Relaxed structures: Cmcm ScGe2(010) on I4/mmm Sr3Ti2O7(001)

1 cell of ScGe2(010) on 1 of Sr3Ti2O7(001), with [100] along [010]; the film is strained by +3.1% and +0.7% in the plane and −1.5% along its normal. The learned potential PET-MAD placed the film on the substrate, for up to three pairs of terminations. DFT then relaxed up to 6 Å on each side of the interface, with the rest of the substrate held and the rest of the film rigid, and the same atoms of each slab alone.

The interface (8 Ge, 14 O, 4 Sc, 6 Sr and 4 Ti atoms), relaxed in r2SCAN+rVV10:
36
Lattice="3.896 0 0 0 3.896 0 0 0 46.08" pbc="T T F"
O 3.892 3.893 6.755
Sr 1.956 1.951 6.956
Ti 0.005 0.002 8.664
O 3.895 1.946 8.704
O 1.947 3.894 8.704
Sr 1.953 1.949 10.687
O 3.894 3.894 10.672
Ti 0 0 12.641
O 1.948 0 12.612
O 0 1.948 12.612
Sr 1.948 1.948 14.409
O 0 0 14.598
O 1.948 1.948 16.884
Sr 0 0 17.073
Ti 1.948 1.948 18.841
O 1.948 0 18.87
O 0 1.948 18.87
Sr 0.001 3.895 20.792
O 1.948 1.948 20.852
O 1.948 0 22.81
O 0.001 1.948 22.808
Ti 1.949 1.948 22.755
Sr 0 0 24.487
O 1.949 1.948 24.887
Sc 1.949 1.948 26.902
Ge 0.001 3.895 27.553
Ge 0.003 1.947 29.28
Sc 1.951 0 29.843
Ge 0.01 3.891 32.024
Ge 1.945 1.949 32.05
Sc 0.002 1.949 34.22
Ge 1.95 0.003 34.883
Ge 1.952 1.951 36.619
Sc 0.003 0.002 37.115
Ge 0.001 1.959 39.348
Ge 1.947 3.887 39.343

The strained slab of Cmcm ScGe2(010) alone (8 Ge and 4 Sc atoms), relaxed in r2SCAN+rVV10:
12
Lattice="3.896 0 0 0 3.896 0 0 0 25.6" pbc="T T F"
Sc 1.947 1.945 6.739
Ge 3.895 3.893 6.954
Ge 3.895 1.945 8.849
Sc 1.947 3.893 9.385
Ge 1.944 1.946 11.599
Ge 0.008 3.888 11.572
Sc 0 1.947 13.769
Ge 1.948 0.001 14.431
Ge 1.951 1.948 16.167
Sc 0.002 3.895 16.663
Ge 3.895 1.957 18.896
Ge 1.945 3.884 18.892

The interface (8 Ge, 14 O, 4 Sc, 6 Sr and 4 Ti atoms), relaxed in r2SCAN+rVV10:
36
Lattice="3.896 0 0 0 3.896 0 0 0 46.08" pbc="T T F"
O 3.892 3.893 6.662
Sr 1.956 1.951 6.862
Ti 0.005 0.002 8.571
O 3.895 1.946 8.611
O 1.947 3.894 8.611
Sr 1.953 1.949 10.593
O 3.894 3.894 10.579
Ti 0 0 12.548
O 1.948 0 12.518
O 0 1.948 12.518
Sr 1.948 1.948 14.316
O 0 0 14.505
O 1.948 1.948 16.791
Sr 0 0 16.98
Ti 1.948 1.948 18.748
O 1.948 0 18.777
O 0 1.948 18.777
Sr 0 0 20.698
O 1.948 1.949 20.761
Ti 1.948 1.949 22.646
O 1.947 0.002 22.716
O 0 1.95 22.718
Sr 3.894 0.002 24.401
O 1.951 1.95 24.805
Ge 1.936 1.945 26.716
Ge 0.032 3.829 27.414
Sc 1.987 3.856 29.506
Ge 0.038 1.907 30.143
Ge 0.036 3.854 31.856
Sc 1.985 1.907 32.52
Ge 0.042 1.898 34.69
Ge 1.978 3.852 34.716
Sc 0.034 3.849 36.855
Ge 1.981 1.904 37.539
Ge 1.983 3.853 39.38
Sc 0.032 1.907 39.578

The strained slab of Cmcm ScGe2(010) alone (8 Ge and 4 Sc atoms), relaxed in r2SCAN+rVV10:
12
Lattice="3.896 0 0 0 3.896 0 0 0 25.6" pbc="T T F"
Ge 1.982 1.919 6.625
Ge 0.031 3.858 6.638
Sc 1.981 3.863 8.851
Ge 0.032 1.915 9.457
Ge 0.033 3.862 11.173
Sc 1.981 1.914 11.837
Ge 0.038 1.906 14.007
Ge 1.974 3.86 14.033
Sc 0.03 3.857 16.172
Ge 1.977 1.912 16.856
Ge 1.979 3.86 18.697
Sc 0.029 1.914 18.895
